Relaxed surfaces of CuBeGaTe3 (Cm)

Miller indices refer to the conventional cell with roughly a = 13.8 Å, b = 4.2 Å, c = 5.9 Å, beta = 115.4°. A slab's termination, or an adsorbate's site, needn't be the most stable one. Unless it was free, the lattice is the bulk crystal's, which may come from another functional.

A (010) slab with H added as an adsorbate (4 Be, 4 Cu, 4 Ga, 1 H and 12 Te atoms, net moment 0.7 μB), relaxed in r2SCAN with the first 12 atoms held:
25
Lattice="5.9115 0 0 0.0209 12.4849 0 0 0 20.5242" pbc="T T F"
Te 1.398 6.122 5.606
Te 1.396 2.232 5.667
Te 1.655 10.453 5.772
Cu 0.336 0.042 6.397
Ga 0.409 8.322 6.438
Be 0.297 4.193 6.463
Ga 2.874 2.095 7.798
Cu 2.737 6.274 7.841
Be 2.855 10.498 7.893
Te 4.419 4.267 8.044
Te 4.245 8.399 8.027
Te 4.339 12.418 7.986
Te 1.317 2.154 9.984
Te 1.378 6.151 10.04
Te 1.503 10.52 9.972
Cu 5.739 0.047 10.14
Be 5.774 4.157 10.132
Ga 5.86 8.352 10.228
Cu 3.308 6.322 11.643
Be 3.299 10.543 11.566
Ga 2.865 2.123 12.174
Te 4.514 4.187 12.163
Te 4.35 8.527 12.329
Te 4.408 12.469 12.315
H 1.855 2.239 13.344

A (010) slab with H added as an adsorbate (4 Be, 4 Cu, 4 Ga, 1 H and 12 Te atoms, net moment 0.7 μB), relaxed in r2SCAN with the first 12 atoms held:
25
Lattice="5.9115 0 0 0.0209 12.4849 0 0 0 20.5242" pbc="T T F"
Te 1.398 6.122 5.606
Te 1.396 2.232 5.667
Te 1.655 10.453 5.772
Cu 0.336 0.042 6.397
Ga 0.409 8.322 6.438
Be 0.297 4.193 6.463
Ga 2.874 2.095 7.798
Cu 2.737 6.274 7.841
Be 2.855 10.498 7.893
Te 4.419 4.267 8.044
Te 4.245 8.399 8.027
Te 4.339 12.418 7.986
Te 1.395 6.239 10.032
Te 1.427 10.616 10.007
Te 1.413 2.234 10.052
H 4.614 1.696 10.15
Be 5.825 4.309 10.172
Ga 5.832 8.396 10.238
Cu 5.54 0.284 10.277
Ga 3.643 2.041 11.471
Cu 3.321 6.262 11.624
Be 3.223 10.489 11.614
Te 4.687 4.261 12.299
Te 4.326 8.484 12.34
Te 4.305 12.302 12.645

A (010) slab with H added as an adsorbate (4 Be, 4 Cu, 4 Ga, 1 H and 12 Te atoms, net moment 0.7 μB), relaxed in r2SCAN with the first 12 atoms held:
25
Lattice="5.9115 0 0 0.0209 12.4849 0 0 0 20.5242" pbc="T T F"
Te 1.398 6.122 5.606
Te 1.396 2.232 5.667
Te 1.655 10.453 5.772
Cu 0.336 0.042 6.397
Ga 0.409 8.322 6.438
Be 0.297 4.193 6.463
Ga 2.874 2.095 7.798
Cu 2.737 6.274 7.841
Be 2.855 10.498 7.893
Te 4.419 4.267 8.044
Te 4.245 8.399 8.027
Te 4.339 12.418 7.986
Te 1.295 2.149 9.993
Te 1.365 6.197 10.027
Te 1.526 10.508 9.979
Be 5.803 4.245 10.132
Cu 5.724 0.004 10.156
Ga 5.831 8.422 10.257
Ga 3.371 2.012 11.606
Cu 3.3 6.323 11.625
Be 2.791 10.467 12.097
Te 4.562 4.208 12.214
Te 4.323 8.48 12.334
Te 4.418 12.329 12.357
H 1.917 10.323 13.137

A (010) slab (4 Be, 4 Cu, 4 Ga and 12 Te atoms), relaxed in r2SCAN with the first 12 atoms held:
24
Lattice="5.9115 0 0 0.0209 12.4849 0 0 0 20.5242" pbc="T T F"
Te 1.398 6.122 5.606
Te 1.396 2.232 5.667
Te 1.655 10.453 5.772
Cu 0.336 0.042 6.397
Ga 0.409 8.322 6.438
Be 0.297 4.193 6.463
Ga 2.874 2.095 7.798
Cu 2.737 6.274 7.841
Be 2.855 10.498 7.893
Te 4.419 4.267 8.044
Te 4.245 8.399 8.027
Te 4.339 12.418 7.986
Te 1.276 2.151 9.995
Te 1.37 6.174 10.037
Te 1.478 10.507 9.983
Be 5.804 4.251 10.131
Cu 5.68 0.021 10.186
Ga 5.841 8.339 10.225
Ga 3.349 2.08 11.585
Cu 3.305 6.291 11.617
Be 3.268 10.439 11.567
Te 4.598 4.21 12.246
Te 4.366 8.476 12.356
Te 4.362 12.369 12.423

A (010) slab (4 Be, 4 Cu, 4 Ga and 12 Te atoms), relaxed in HSE06+D4 with the first 12 atoms held:
24
Lattice="5.9115 0 0 0.0209 12.4849 0 0 0 20.5242" pbc="T T F"
Te 1.398 6.122 5.606
Te 1.396 2.232 5.667
Te 1.655 10.453 5.772
Cu 0.336 0.042 6.397
Ga 0.409 8.322 6.438
Be 0.297 4.193 6.463
Ga 2.874 2.095 7.798
Cu 2.737 6.274 7.841
Be 2.855 10.498 7.893
Te 4.419 4.267 8.044
Te 4.245 8.399 8.027
Te 4.339 12.418 7.986
Te 1.488 10.494 9.935
Te 1.27 2.182 9.953
Te 1.333 6.17 10.006
Be 5.797 4.251 10.086
Cu 5.715 0.024 10.154
Ga 5.849 8.345 10.181
Ga 3.348 2.082 11.516
Be 3.271 10.438 11.497
Cu 3.297 6.292 11.565
Te 4.608 4.193 12.183
Te 4.37 8.5 12.291
Te 4.332 12.367 12.359

A (010) slab with H added as an adsorbate (4 Be, 4 Cu, 4 Ga, 1 H and 12 Te atoms, net moment 1 μB), relaxed in HSE06+D4 with the first 12 atoms held:
25
Lattice="5.9115 0 0 0.0209 12.4849 0 0 0 20.5242" pbc="T T F"
Te 1.398 6.122 5.606
Te 1.396 2.232 5.667
Te 1.655 10.453 5.772
Cu 0.336 0.042 6.397
Ga 0.409 8.322 6.438
Be 0.297 4.193 6.463
Ga 2.874 2.095 7.798
Cu 2.737 6.274 7.841
Be 2.855 10.498 7.893
Te 4.419 4.267 8.044
Te 4.245 8.399 8.027
Te 4.339 12.418 7.986
Te 1.262 2.145 9.926
Te 1.505 10.514 9.935
Te 1.33 6.136 10.003
Be 5.793 4.138 10.062
Cu 5.689 0.014 10.152
Ga 5.876 8.377 10.173
Be 3.297 10.563 11.505
Cu 3.266 6.428 11.594
Te 4.323 4.192 11.943
Ga 2.751 2.041 12.11
Te 4.378 8.588 12.272
Te 4.332 12.469 12.331
H 1.771 2.301 13.29
